Relaxed point defects in La4Y2O6P3Cu3 (Cmc21)

Each is one defect in a periodic cell, named by the atoms that it adds and removes. Nearby atoms may have rearranged, and its site needn't be the most stable one. Unless it was free, the lattice is the bulk crystal's, which may come from another functional.

P in place of one La atom (Cu18La23O36P19Y12, charge -6), relaxed in r2SCAN:
108
Lattice="5.9707 10.3412 0 5.9707 -10.3412 0 0 0 -14.8835" pbc="T T T"
O 3.906 4.548 -13.97
O 5.933 -5.651 -13.925
O 3.884 -2.392 -13.898
O 8.075 -2.38 -13.885
O 2.051 1.033 -13.925
O 9.836 1.037 -13.905
O 5.993 1.171 -13.934
O 8.084 4.522 -13.925
O 5.959 8.148 -13.891
Y 3.975 -4.631 -13.381
Y 1.988 -1.174 -13.355
Y 7.928 2.266 -13.362
La 5.981 -8.086 -13.284
Y 7.997 -4.686 -13.33
La 5.985 -1.18 -13.282
Y 9.953 -1.185 -13.344
Y 3.987 2.311 -13.301
La 5.923 5.675 -13.247
P 1.991 3.445 -11.398
P 6.028 3.384 -11.38
Cu 3.971 -2.343 -11.274
Cu 5.982 -5.764 -11.226
P 5.979 -3.493 -11.171
Cu 7.997 -2.358 -11.207
P 3.975 -0.026 -11.239
P 7.98 -0.039 -11.159
Cu 2.034 1.143 -11.211
Cu 5.964 1.126 -11.184
Cu 9.948 1.107 -11.169
P 9.953 3.425 -11.175
Cu 7.984 4.561 -11.237
P 3.988 6.827 -11.155
P 7.966 6.863 -11.164
Cu 5.973 8.023 -11.176
P 5.983 10.31 -11.157
Cu 4.015 4.385 -10.753
La 6.069 -8.066 -8.892
La 3.972 -4.615 -8.922
La 5.935 -1.169 -8.927
La 2.097 -1.093 -8.909
La 7.919 2.298 -8.906
La 8.057 -4.603 -8.827
La 9.953 -1.275 -8.814
La 5.91 5.747 -8.798
P 4.003 3.652 -8.513
O 6.153 8.179 -8.255
O 5.926 -5.758 -8.227
O 3.999 -2.356 -8.157
O 7.833 -2.234 -8.217
O 9.973 1.177 -8.213
O 8.01 4.594 -8.184
O 1.683 0.93 -8.057
O 6.361 0.872 -8.128
O 4.043 6.773 -7.368
O 5.928 -8.113 -6.359
O 3.899 -4.568 -6.406
O 9.836 -0.976 -6.389
O 8.071 2.372 -6.389
O 7.849 -4.639 -6.323
O 5.949 -1.334 -6.309
O 2.161 -1.16 -6.298
O 6.141 5.55 -6.293
Y 8.07 -2.399 -6.018
O 3.829 2.241 -5.96
Y 3.979 4.705 -6.027
Y 3.998 -2.35 -5.885
Y 1.954 1.107 -5.909
La 5.904 1.165 -5.921
Y 9.935 1.185 -5.946
Y 8.023 4.556 -5.899
La 5.869 7.943 -5.94
La 5.923 -5.79 -5.833
Cu 1.996 -1.176 -3.864
Cu 5.981 -1.197 -3.865
Cu 3.93 2.297 -3.867
Cu 7.959 -4.618 -3.805
Cu 9.922 -1.156 -3.805
Cu 7.949 2.273 -3.782
Cu 5.962 5.692 -3.814
Cu 5.952 -8.09 -3.748
Cu 3.954 -4.617 -3.734
P 3.966 6.868 -3.67
P 5.963 10.304 -3.674
P 5.961 -3.48 -3.619
P 3.984 -0.053 -3.563
P 7.951 -0.028 -3.645
P 5.967 3.414 -3.59
P 9.928 3.409 -3.644
P 7.952 6.86 -3.64
P 7.924 -6.915 -3.548
La 3.966 -2.315 -1.476
La 7.967 -2.346 -1.458
La 2.021 1.111 -1.47
La 5.933 1.133 -1.473
La 9.918 1.108 -1.454
La 3.965 4.546 -1.483
La 7.951 4.563 -1.457
La 5.969 8.029 -1.457
La 5.965 -5.753 -1.449
O 5.946 -8.083 -0.771
O 3.965 -4.612 -0.767
O 5.985 -1.209 -0.761
O 9.947 -1.188 -0.751
O 5.974 5.739 -0.76
O 7.95 -4.625 -0.733
O 1.979 -1.202 -0.74
O 3.971 2.272 -0.694
O 7.956 2.269 -0.749

P in place of one La atom (Cu18La23O36P19Y12, charge -3, atomic moments summing to 0.7 μB), loosely relaxed in r2SCAN:
108
Lattice="5.9707 10.3412 0 5.9707 -10.3412 0 0 0 -14.8835" pbc="T T T"
O 6.014 -4.844 -14.066
O 9.142 0.636 -14.106
O 8.095 -2.378 -13.864
O 2.385 0.92 -13.869
O 5.937 1.229 -13.851
O 3.917 4.53 -13.853
O 5.997 8.139 -13.853
O 3.899 -2.315 -13.846
O 7.927 4.617 -13.838
Y 3.959 -4.625 -13.373
Y 8.008 -4.56 -13.372
Y 9.938 -1.206 -13.375
Y 7.966 2.321 -13.376
Y 2.011 -1.156 -13.335
La 6.004 -1.163 -13.278
Y 3.994 2.281 -13.336
La 5.946 5.761 -13.267
P 4.848 -7.424 -12.875
Cu 6.002 -5.86 -11.389
Cu 10.067 1.164 -11.399
Cu 1.992 1.142 -11.316
Cu 4.002 -2.337 -11.208
Cu 7.98 -2.312 -11.172
Cu 6.01 1.139 -11.191
Cu 3.98 4.579 -11.178
Cu 7.959 4.593 -11.189
Cu 5.984 8.041 -11.159
P 2.003 -3.443 -11.078
P 5.974 3.433 -11.084
P 3.987 6.892 -11.086
P 5.981 -3.503 -11.034
P 0.042 -0.035 -11.017
P 4.005 -0.012 -11.047
P 8.02 0.029 -11.036
P 2.036 3.432 -11.023
P 9.893 3.495 -10.965
La 6.013 -8.096 -8.902
La 4.002 -4.583 -8.856
La 7.969 -4.63 -8.896
La 5.996 -1.193 -8.874
La 2.017 -1.138 -8.889
La 9.979 -1.12 -8.9
La 3.972 2.288 -8.892
La 7.98 2.274 -8.855
La 5.982 5.705 -8.861
O 7.991 -2.309 -8.16
O 5.991 1.121 -8.164
O 7.987 4.581 -8.158
O 5.993 8.003 -8.164
O 5.975 -5.761 -8.149
O 4.004 -2.307 -8.14
O 2.024 1.131 -8.138
O 9.958 1.153 -8.132
O 4.008 4.589 -8.144
O 5.994 -8.166 -6.447
O 8.061 -4.562 -6.419
O 3.901 -4.547 -6.403
O 5.995 -1.279 -6.394
O 2.108 -1.103 -6.407
O 9.873 -1.094 -6.415
O 3.903 2.334 -6.411
O 8.062 2.335 -6.401
O 5.995 5.616 -6.402
Y 3.993 -2.308 -5.88
Y 7.992 -2.319 -5.907
Y 1.987 1.151 -5.874
Y 9.99 1.153 -5.875
Y 3.985 4.582 -5.89
Y 7.985 4.581 -5.884
La 5.987 -5.785 -5.791
La 5.979 1.134 -5.804
La 5.984 8.048 -5.814
Cu 3.98 -4.594 -3.753
Cu 2.017 -1.135 -3.758
Cu 9.952 -1.139 -3.756
Cu 3.971 2.289 -3.753
Cu 7.983 2.295 -3.756
Cu 5.982 5.726 -3.802
Cu 7.98 -4.602 -3.749
P 2.014 -3.451 -3.706
P 5.984 -3.459 -3.659
Cu 5.987 -1.174 -3.745
P 0.015 0.006 -3.705
P 3.99 -0.013 -3.66
P 7.983 -0.009 -3.653
P 2.01 3.431 -3.691
P 5.979 3.439 -3.714
P 9.947 3.439 -3.694
P 3.984 6.882 -3.727
Cu 5.976 -8.05 -3.607
La 8.004 -2.322 -1.454
La 4.001 4.571 -1.475
La 7.93 4.616 -1.469
La 6.004 8.042 -1.473
La 3.98 -2.309 -1.421
La 5.978 1.155 -1.421
La 5.965 -5.724 -1.326
La 9.922 1.141 -1.338
La 1.979 1.153 -1.318
O 5.965 -8.041 -0.996
O 3.858 -4.587 -0.778
O 8.105 -4.603 -0.806
O 10.03 -1.281 -0.813
O 1.989 -1.193 -0.752
O 5.992 -1.163 -0.755
O 4.014 2.322 -0.752
O 7.878 2.408 -0.785
O 5.942 5.764 -0.78

P in place of one La atom (Cu18La23O36P19Y12, charge -5, atomic moments summing to 0.7 μB), relaxed in r2SCAN:
108
Lattice="5.9707 10.3412 0 5.9707 -10.3412 0 0 0 -14.8835" pbc="T T T"
O 3.9 4.541 -13.966
O 5.939 -5.654 -13.927
O 3.882 -2.39 -13.897
O 8.07 -2.381 -13.885
O 2.054 1.048 -13.92
O 9.837 1.042 -13.907
O 5.99 1.182 -13.929
O 8.08 4.527 -13.926
O 5.962 8.142 -13.889
Y 7.992 -4.681 -13.354
Y 3.978 -4.63 -13.396
Y 1.99 -1.171 -13.368
Y 9.953 -1.185 -13.361
Y 7.933 2.269 -13.378
La 5.975 -8.086 -13.305
La 5.98 -1.179 -13.297
Y 3.988 2.302 -13.323
La 5.923 5.67 -13.267
P 7.95 -6.894 -11.377
P 6.036 3.387 -11.364
Cu 3.972 -2.351 -11.268
Cu 5.985 -5.771 -11.227
P 5.975 -3.488 -11.17
Cu 7.997 -2.377 -11.214
P 3.974 -0.023 -11.237
P 7.983 -0.04 -11.163
Cu 2.028 1.131 -11.208
Cu 5.97 1.115 -11.176
Cu 9.951 1.098 -11.169
P 9.954 3.43 -11.175
Cu 7.988 4.553 -11.241
P 3.984 6.822 -11.157
P 7.964 6.868 -11.159
Cu 5.97 8.007 -11.183
P 5.975 10.308 -11.164
Cu 4.015 4.347 -10.731
La 6.063 -8.067 -8.875
La 3.972 -4.615 -8.901
La 5.935 -1.171 -8.904
La 2.099 -1.087 -8.886
La 7.922 2.297 -8.889
La 8.051 -4.601 -8.807
La 9.951 -1.278 -8.797
La 5.927 5.752 -8.779
P 4.014 3.664 -8.509
O 6.152 8.181 -8.255
O 5.929 -5.757 -8.224
O 3.997 -2.357 -8.153
O 7.836 -2.238 -8.212
O 9.971 1.166 -8.211
O 8.014 4.593 -8.178
O 1.702 0.95 -8.062
O 6.347 0.882 -8.134
O 4.043 6.755 -7.371
O 5.926 -8.117 -6.359
O 3.901 -4.569 -6.401
O 9.838 -0.983 -6.386
O 8.072 2.37 -6.388
O 7.85 -4.639 -6.319
O 5.949 -1.331 -6.314
O 2.159 -1.157 -6.302
O 6.147 5.556 -6.292
Y 8.068 -2.398 -6.005
O 3.829 2.253 -5.968
Y 3.983 4.709 -6.012
Y 3.998 -2.348 -5.877
Y 1.958 1.112 -5.906
La 5.902 1.168 -5.918
Y 9.935 1.181 -5.937
Y 8.024 4.556 -5.888
La 5.874 7.946 -5.93
La 5.925 -5.792 -5.825
Cu 1.996 -1.172 -3.863
Cu 5.979 -1.193 -3.866
Cu 3.93 2.301 -3.874
Cu 5.949 -8.092 -3.75
Cu 7.957 -4.617 -3.806
Cu 9.922 -1.158 -3.807
Cu 7.948 2.274 -3.785
Cu 5.964 5.696 -3.812
Cu 3.956 -4.615 -3.734
P 7.952 -0.028 -3.653
P 3.966 6.866 -3.668
P 5.962 10.304 -3.673
P 7.922 -6.916 -3.556
P 5.962 -3.476 -3.618
P 3.983 -0.049 -3.568
P 5.967 3.417 -3.591
P 9.927 3.409 -3.641
P 7.953 6.863 -3.641
La 5.972 -5.757 -1.461
La 3.958 -2.32 -1.481
La 7.963 -2.335 -1.468
La 2.018 1.124 -1.479
La 5.942 1.132 -1.483
La 9.909 1.103 -1.466
La 3.954 4.541 -1.491
La 7.951 4.574 -1.466
La 5.977 8.027 -1.462
O 5.938 -8.087 -0.778
O 3.972 -4.615 -0.77
O 5.976 -1.206 -0.765
O 9.951 -1.191 -0.754
O 7.956 2.277 -0.753
O 5.964 5.734 -0.764
O 7.95 -4.616 -0.74
O 1.979 -1.189 -0.741
O 3.978 2.266 -0.701

P in place of one La atom (Cu18La23O36P19Y12, charge +1, atomic moments summing to 0.7 μB), loosely relaxed in r2SCAN:
108
Lattice="5.9707 10.3412 0 5.9707 -10.3412 0 0 0 -14.8835" pbc="T T T"
O 5.971 -5.627 -13.897
O 3.886 -2.337 -13.851
O 8.058 -2.339 -13.852
O 2.108 1.095 -13.878
O 9.836 1.097 -13.879
O 3.905 4.555 -13.879
O 8.036 4.554 -13.881
O 5.97 8.117 -13.895
O 5.97 1.262 -13.843
Y 3.993 -4.613 -13.352
Y 7.95 -4.614 -13.353
Y 1.97 -1.145 -13.364
Y 9.976 -1.143 -13.364
Y 3.97 2.309 -13.356
Y 7.975 2.309 -13.355
La 5.973 -8.036 -13.262
La 5.973 -1.151 -13.28
La 5.972 5.736 -13.307
P 5.97 -3.456 -11.154
Cu 3.967 -2.324 -11.22
Cu 7.986 -2.323 -11.221
Cu 1.977 1.135 -11.164
Cu 5.978 1.135 -11.173
Cu 9.977 1.135 -11.165
P 2.007 3.469 -11.174
P 9.936 3.468 -11.177
Cu 3.98 4.573 -11.228
Cu 7.972 4.571 -11.227
Cu 5.975 8.028 -11.227
P 5.97 10.315 -11.222
Cu 5.976 -5.786 -11.114
P 3.956 0.016 -11.071
P 7.988 0.017 -11.075
P 5.971 3.441 -11.091
P 3.987 6.901 -11.113
P 7.955 6.901 -11.118
La 3.966 -4.589 -8.88
La 7.981 -4.587 -8.88
La 1.946 -1.175 -8.91
La 5.975 -1.193 -8.881
La 10 -1.168 -8.907
La 3.925 2.312 -8.925
La 8.036 2.308 -8.915
La 5.975 5.68 -8.877
O 3.942 -2.265 -8.19
O 8.008 -2.262 -8.188
O 5.975 1.196 -8.242
O 4.005 4.528 -8.169
O 7.942 4.526 -8.169
O 5.97 7.998 -8.196
P 5.956 -8.328 -8.12
O 5.973 -5.15 -8.055
O 1.305 1.054 -8.055
O 10.564 1.102 -8.066
O 5.957 -8.023 -6.469
O 3.762 2.222 -6.529
O 8.165 2.233 -6.513
O 3.778 -4.513 -6.375
O 8.168 -4.513 -6.375
O 5.974 -1.245 -6.442
O 2.102 -1.077 -6.422
O 9.85 -1.072 -6.423
O 5.972 5.618 -6.417
Y 3.961 -2.281 -5.917
Y 7.984 -2.28 -5.916
La 5.967 1.133 -5.877
Y 3.985 4.558 -5.905
Y 7.955 4.56 -5.904
La 5.97 -5.597 -5.837
Y 1.979 1.102 -5.758
Y 9.948 1.108 -5.752
La 5.971 8.025 -5.821
Cu 3.953 -4.571 -3.787
Cu 7.985 -4.572 -3.788
Cu 5.969 -1.151 -3.761
Cu 7.964 2.304 -3.75
Cu 5.968 5.72 -3.767
P 5.972 -10.318 -3.712
Cu 5.968 -8.026 -3.698
P 5.973 -3.426 -3.675
Cu 1.998 -1.146 -3.747
Cu 9.94 -1.145 -3.745
P 3.977 -0.004 -3.683
P 7.965 -0.004 -3.683
Cu 3.97 2.303 -3.749
P 2 3.445 -3.697
P 5.97 3.436 -3.74
P 9.942 3.447 -3.695
P 3.989 6.894 -3.652
P 7.954 6.894 -3.649
La 3.96 4.605 -1.459
La 7.981 4.601 -1.459
La 5.968 8.044 -1.453
La 5.968 -5.718 -1.445
La 3.959 -2.302 -1.439
La 7.984 -2.304 -1.44
La 2.015 1.148 -1.43
La 5.968 1.162 -1.429
La 9.927 1.153 -1.43
O 5.973 -8.046 -0.778
O 5.973 -1.144 -0.759
O 5.972 5.73 -0.788
O 3.978 -4.59 -0.738
O 7.962 -4.592 -0.739
O 1.981 -1.142 -0.748
O 9.959 -1.138 -0.749
O 3.992 2.308 -0.748
O 7.948 2.305 -0.747

P in place of one Y atom (Cu18La24O36P19Y11, charge -2), loosely relaxed in r2SCAN:
108
Lattice="5.9707 10.3412 0 5.9707 -10.3412 0 0 0 -14.8835" pbc="T T T"
O 6.473 1.029 -13.991
O 5.948 -5.646 -13.854
O 3.823 -2.435 -13.859
O 2.022 1.139 -13.94
P 3.723 1.424 -13.917
O 8.073 4.557 -13.855
O 3.884 5.009 -13.933
O 8.049 -2.319 -13.843
O 9.923 1.113 -13.849
O 5.967 8.155 -13.837
Y 2.028 -1.176 -13.354
La 5.991 -7.988 -13.251
Y 3.974 -4.613 -13.331
Y 7.94 -4.529 -13.331
La 5.886 -1.076 -13.287
Y 9.951 -1.141 -13.33
Y 8.049 2.309 -13.341
La 5.953 5.732 -13.25
Cu 3.959 4.548 -11.252
Cu 5.97 -5.716 -11.152
Cu 3.962 -2.318 -11.161
Cu 7.966 -2.282 -11.212
Cu 9.952 1.138 -11.195
Cu 2.039 1.167 -11.196
Cu 5.938 1.191 -11.221
Cu 7.977 4.591 -11.177
Cu 5.969 8.065 -11.194
P 3.98 -6.883 -11.093
P 1.989 -3.438 -11.08
P 5.963 -3.438 -11.091
P 9.938 -3.436 -11.063
P 0.021 0.009 -11.121
P 7.958 0.023 -11.062
P 7.938 -6.869 -11.016
P 3.966 -0.029 -11.013
P 5.986 3.462 -11.025
La 5.984 -8.052 -8.89
La 3.959 -4.59 -8.874
La 7.986 -4.596 -8.896
La 5.968 -1.153 -8.891
La 2.011 -1.143 -8.88
La 9.926 -1.141 -8.889
La 3.969 2.31 -8.926
La 7.96 2.305 -8.898
La 5.96 5.717 -8.895
O 5.952 -5.736 -8.171
O 1.98 1.141 -8.154
O 5.97 1.147 -8.173
O 9.957 1.153 -8.155
O 5.962 8.055 -8.175
O 3.979 -2.307 -8.143
O 7.957 -2.292 -8.149
O 3.978 4.601 -8.144
O 7.966 4.605 -8.144
O 5.974 -8.152 -6.397
O 3.884 -4.542 -6.398
O 8.053 -4.544 -6.403
O 5.965 -1.249 -6.405
O 2.087 -1.095 -6.384
O 9.841 -1.092 -6.388
O 8.039 2.349 -6.408
O 3.882 2.351 -6.404
O 5.963 5.625 -6.403
Y 3.987 -2.302 -5.893
Y 7.941 -2.302 -5.896
Y 1.993 1.155 -5.909
Y 9.939 1.16 -5.906
Y 3.975 4.591 -5.894
Y 7.955 4.596 -5.893
La 5.968 -5.738 -5.823
La 5.96 1.153 -5.823
La 5.958 8.028 -5.827
Cu 5.962 -8.055 -3.789
Cu 3.957 -4.583 -3.776
Cu 7.965 -4.592 -3.75
Cu 1.995 -1.147 -3.808
Cu 9.915 -1.143 -3.781
P 9.936 -3.46 -3.659
P 5.963 -3.44 -3.698
Cu 5.962 -1.156 -3.734
P 3.974 -0.006 -3.656
P 11.924 -0.005 -3.686
Cu 3.959 2.305 -3.722
Cu 7.953 2.31 -3.743
P 1.995 3.441 -3.654
P 9.937 3.44 -3.705
Cu 5.951 5.722 -3.735
P 7.954 6.886 -3.686
P 7.952 0.002 -3.644
P 5.948 3.442 -3.632
La 1.951 1.089 -1.566
La 5.943 -5.733 -1.449
La 3.942 -2.283 -1.42
La 7.97 -2.305 -1.427
La 5.994 1.119 -1.354
La 9.95 1.151 -1.437
La 7.982 4.602 -1.449
La 5.94 8.048 -1.423
La 3.942 4.631 -1.323
O 5.985 -8.043 -0.775
O 7.866 -4.58 -0.763
O 5.976 -1.244 -0.812
O 8.052 2.363 -0.79
O 6.01 5.747 -0.783
O 3.988 -4.597 -0.745
O 1.924 -1.184 -0.747
O 9.948 -1.137 -0.717
O 3.862 2.286 -0.568

P in place of one Y atom (Cu18La24O36P19Y11, charge -4), loosely relaxed in r2SCAN:
108
Lattice="5.9707 10.3412 0 5.9707 -10.3412 0 0 0 -14.8835" pbc="T T T"
O 3.943 6.281 -14.453
O 1.474 0.704 -14.039
O 6.321 1.079 -13.893
O 5.861 -5.578 -13.813
O 3.894 -2.38 -13.844
O 7.936 -2.181 -13.843
O 9.891 1.016 -13.826
O 8.079 4.487 -13.831
O 6.041 8.088 -13.824
Y 7.952 -4.49 -13.396
Y 9.967 -1.273 -13.371
La 6.04 -8.02 -13.283
Y 3.942 -4.599 -13.329
Y 1.963 -1.238 -13.342
La 5.925 -1.088 -13.258
Y 8.041 2.244 -13.331
La 5.891 5.712 -13.305
P 3.053 3.272 -13.042
Cu 2.086 1.133 -11.252
Cu 4.014 4.531 -11.349
Cu 5.982 -5.73 -11.192
Cu 3.974 -2.329 -11.169
Cu 7.988 -2.306 -11.203
Cu 9.979 1.091 -11.229
Cu 5.964 1.19 -11.248
Cu 7.997 4.562 -11.182
Cu 5.965 8.015 -11.186
P 5.984 -3.453 -11.063
P 9.965 3.418 -11.061
P 3.968 6.86 -11.05
P 7.967 6.867 -11.098
P 7.953 -6.894 -11.045
P 0.034 -0.034 -11.039
P 4.004 -0.032 -10.99
P 7.976 -0.001 -11.031
P 6.027 3.445 -10.894
La 5.998 -8.115 -8.892
La 3.985 -4.616 -8.871
La 8.005 -4.604 -8.869
La 2.025 -1.153 -8.884
La 5.989 -1.177 -8.884
La 9.961 -1.16 -8.882
La 4.01 2.28 -8.898
La 7.983 2.274 -8.881
La 5.97 5.674 -8.885
O 6.005 -5.784 -8.19
O 5.987 8.024 -8.165
O 3.995 -2.336 -8.139
O 7.987 -2.324 -8.14
O 2.004 1.126 -8.133
O 5.993 1.114 -8.147
O 9.997 1.121 -8.138
O 3.977 4.583 -8.116
O 8.001 4.587 -8.124
O 5.997 -8.187 -6.412
O 3.917 -4.566 -6.401
O 8.071 -4.558 -6.401
O 5.989 -1.278 -6.415
O 2.101 -1.115 -6.414
O 9.871 -1.121 -6.391
O 3.904 2.324 -6.436
O 8.075 2.314 -6.412
O 5.978 5.61 -6.411
Y 4.001 -2.307 -5.886
Y 7.962 -2.317 -5.882
Y 2.026 1.134 -5.877
Y 9.974 1.133 -5.885
Y 3.996 4.553 -5.871
Y 7.967 4.567 -5.885
La 5.994 -5.776 -5.82
La 5.961 1.138 -5.795
La 5.994 8.014 -5.819
Cu 3.977 -4.612 -3.816
Cu 7.987 2.27 -3.758
Cu 5.99 -8.087 -3.734
Cu 7.973 -4.603 -3.739
P 5.979 -3.451 -3.724
Cu 2.006 -1.166 -3.724
Cu 5.98 -1.167 -3.715
Cu 9.952 -1.171 -3.744
P 0.016 -0.028 -3.655
P 3.979 -0.025 -3.695
P 7.982 -0.034 -3.661
P 2.004 3.428 -3.711
P 5.992 3.43 -3.729
P 9.961 3.406 -3.733
Cu 5.972 5.704 -3.72
P 3.983 6.859 -3.654
P 7.975 6.859 -3.719
Cu 3.98 2.296 -3.637
La 3.978 -2.334 -1.462
La 8.028 4.533 -1.468
La 5.891 -5.744 -1.447
La 7.986 -2.323 -1.375
La 9.968 1.102 -1.417
La 5.956 7.951 -1.376
La 2.004 1.127 -1.345
La 5.97 1.187 -1.336
La 3.91 4.675 -1.338
O 3.99 2.344 -1.044
O 5.911 -7.989 -0.813
O 7.708 -4.577 -0.817
O 2.024 -1.31 -0.817
O 5.93 -1.168 -0.801
O 8.055 2.293 -0.758
O 6.138 5.601 -0.846
O 3.938 -4.588 -0.737
O 9.993 -1.163 -0.732

P in place of one Y atom (Cu18La24O36P19Y11, charge -6), relaxed in r2SCAN:
108
Lattice="5.9707 10.3412 0 5.9707 -10.3412 0 0 0 -14.8835" pbc="T T T"
O 3.988 6.817 -14.623
O 1.684 0.803 -13.942
O 6.388 1.013 -13.943
O 5.942 -5.609 -13.807
O 3.885 -2.412 -13.84
O 7.857 -2.181 -13.818
O 9.931 1.09 -13.784
O 8.113 4.506 -13.813
O 6.093 8.179 -13.781
P 3.727 3.683 -13.639
Y 8.038 -4.498 -13.45
Y 9.957 -1.388 -13.416
Y 3.984 -4.626 -13.305
Y 2.006 -1.21 -13.31
La 5.898 -1.094 -13.25
Y 8.041 2.253 -13.329
La 5.832 5.688 -13.324
La 6.109 -8.03 -13.24
Cu 3.886 4.424 -11.441
Cu 9.961 1.083 -11.263
Cu 5.98 -5.75 -11.154
Cu 7.962 -2.317 -11.192
Cu 2.029 1.112 -11.155
Cu 5.939 1.179 -11.186
Cu 7.965 4.548 -11.201
Cu 5.954 8.004 -11.191
P 9.916 -3.501 -11.055
Cu 3.958 -2.348 -11.137
P 7.952 6.851 -11.056
P 5.964 -3.473 -11.035
P 3.972 -0.046 -10.997
P 7.952 -0.008 -11.018
P 9.952 3.42 -11.046
P 5.976 10.295 -11.007
P 5.985 3.44 -10.896
P 7.893 -6.94 -10.78
La 5.978 -8.105 -8.853
La 7.996 -4.659 -8.9
La 3.952 -4.626 -8.856
La 1.998 -1.183 -8.87
La 5.976 -1.189 -8.871
La 9.93 -1.176 -8.893
La 3.959 2.292 -8.913
La 7.965 2.266 -8.88
La 5.936 5.667 -8.908
O 5.954 8.019 -8.162
O 5.919 -5.76 -8.13
O 3.982 -2.338 -8.126
O 7.965 -2.322 -8.137
O 1.97 1.073 -8.106
O 5.989 1.098 -8.138
O 9.941 1.096 -8.117
O 3.983 4.586 -8.095
O 7.967 4.575 -8.119
O 3.886 2.319 -6.462
O 5.97 -8.195 -6.382
O 3.871 -4.563 -6.369
O 8.054 -4.569 -6.398
O 5.978 -1.302 -6.413
O 2.068 -1.155 -6.406
O 9.856 -1.134 -6.389
O 8.063 2.321 -6.394
O 5.967 5.618 -6.408
Y 3.982 -2.31 -5.872
Y 7.953 -2.331 -5.894
Y 2.026 1.119 -5.866
Y 9.948 1.114 -5.883
Y 3.981 4.534 -5.864
Y 7.936 4.567 -5.88
La 5.979 -5.771 -5.807
La 5.93 1.134 -5.793
La 5.968 8.003 -5.817
Cu 5.988 -8.091 -3.764
Cu 3.964 -4.613 -3.805
Cu 7.973 -4.606 -3.759
P 3.968 -0.07 -3.767
Cu 7.985 2.276 -3.779
P 5.994 3.433 -3.753
P 5.977 -3.465 -3.703
Cu 1.985 -1.185 -3.717
Cu 5.983 -1.186 -3.713
Cu 9.944 -1.161 -3.745
P 7.974 -0.031 -3.67
P 2.003 3.419 -3.738
P 9.961 3.408 -3.71
Cu 5.962 5.709 -3.725
P 3.974 6.872 -3.677
P 7.957 6.854 -3.68
P 5.98 10.311 -3.657
Cu 3.986 2.265 -3.53
La 5.939 -5.756 -1.435
La 3.964 -2.349 -1.447
La 6.028 1.147 -1.358
La 9.995 1.166 -1.404
La 8.03 4.548 -1.44
La 3.942 4.643 -1.379
La 8.043 -2.337 -1.348
La 2.014 1.097 -1.337
O 4.018 2.18 -1.35
La 5.874 7.936 -1.305
O 5.975 -8.001 -0.766
O 7.757 -4.581 -0.829
O 2.012 -1.29 -0.782
O 5.905 -1.202 -0.817
O 9.967 -1.02 -0.757
O 8.073 2.323 -0.751
O 6.141 5.617 -0.84
O 3.987 -4.615 -0.719

P in place of one Y atom (Cu18La24O36P19Y11, charge -1, atomic moments summing to 0.7 μB), loosely relaxed in r2SCAN:
108
Lattice="5.9707 10.3412 0 5.9707 -10.3412 0 0 0 -14.8835" pbc="T T T"
O 6.476 1.026 -13.992
O 5.946 -5.647 -13.858
O 3.825 -2.431 -13.862
O 2.024 1.138 -13.938
O 9.926 1.114 -13.851
P 3.724 1.425 -13.923
O 8.074 4.561 -13.859
O 3.887 5.013 -13.927
O 8.046 -2.316 -13.844
O 5.965 8.158 -13.838
Y 3.974 -4.613 -13.353
Y 2.027 -1.179 -13.377
Y 8.051 2.309 -13.361
La 5.991 -7.989 -13.276
Y 7.938 -4.529 -13.35
La 5.889 -1.078 -13.31
Y 9.948 -1.141 -13.349
La 5.96 5.735 -13.271
Cu 3.962 4.519 -11.275
Cu 3.964 -2.328 -11.161
Cu 7.965 -2.298 -11.21
Cu 9.955 1.125 -11.192
Cu 2.035 1.155 -11.197
Cu 5.945 1.177 -11.218
Cu 7.976 4.58 -11.175
Cu 5.97 8.052 -11.19
P 3.979 -6.874 -11.092
Cu 5.969 -5.727 -11.148
P 1.987 -3.429 -11.079
P 5.96 -3.431 -11.096
P 9.938 -3.426 -11.059
P 0.019 0.016 -11.119
P 7.96 0.029 -11.057
P 7.933 -6.856 -11.024
P 3.965 -0.02 -11.013
P 5.987 3.47 -11.041
La 5.975 -8.056 -8.864
La 7.983 -4.59 -8.871
La 5.962 -1.156 -8.865
La 2.008 -1.138 -8.856
La 9.93 -1.143 -8.861
La 3.971 2.31 -8.898
La 7.96 2.311 -8.87
La 5.955 5.713 -8.872
La 3.962 -4.59 -8.849
O 5.957 -5.738 -8.171
O 1.98 1.15 -8.152
O 5.971 1.15 -8.173
O 9.951 1.154 -8.151
O 5.965 8.05 -8.174
O 3.974 -2.306 -8.138
O 7.956 -2.288 -8.146
O 3.974 4.6 -8.142
O 7.964 4.609 -8.14
O 5.973 -8.152 -6.397
O 3.883 -4.543 -6.396
O 8.054 -4.544 -6.402
O 5.964 -1.247 -6.403
O 2.086 -1.092 -6.383
O 9.841 -1.092 -6.387
O 8.04 2.35 -6.406
O 3.881 2.35 -6.404
O 5.963 5.624 -6.402
Y 3.986 -2.302 -5.881
Y 7.941 -2.301 -5.885
Y 1.991 1.156 -5.897
Y 9.939 1.16 -5.892
Y 3.976 4.592 -5.882
Y 7.954 4.597 -5.88
La 5.968 -5.737 -5.815
La 5.96 1.155 -5.812
La 5.958 8.028 -5.818
Cu 5.963 -8.055 -3.787
Cu 3.958 -4.582 -3.778
Cu 7.966 -4.591 -3.751
Cu 1.995 -1.146 -3.809
Cu 9.916 -1.143 -3.783
P 9.936 -3.459 -3.661
P 5.964 -3.438 -3.701
Cu 5.961 -1.155 -3.734
P 3.973 -0.005 -3.657
P 7.952 0.002 -3.651
P 11.925 -0.004 -3.688
Cu 3.961 2.306 -3.722
Cu 7.953 2.311 -3.743
P 1.997 3.442 -3.66
P 9.937 3.441 -3.705
Cu 5.951 5.723 -3.734
P 7.955 6.887 -3.691
P 5.949 3.443 -3.632
La 1.953 1.093 -1.571
La 5.949 -5.734 -1.46
La 7.983 4.609 -1.459
La 3.939 -2.286 -1.434
La 7.971 -2.3 -1.438
La 5.999 1.116 -1.359
La 9.945 1.149 -1.45
La 5.943 8.044 -1.434
La 3.939 4.625 -1.328
O 5.982 -8.045 -0.782
O 3.993 -4.598 -0.754
O 7.869 -4.577 -0.765
O 1.923 -1.182 -0.755
O 5.972 -1.247 -0.82
O 8.053 2.368 -0.793
O 6.006 5.745 -0.788
O 9.951 -1.139 -0.722
O 3.865 2.284 -0.566
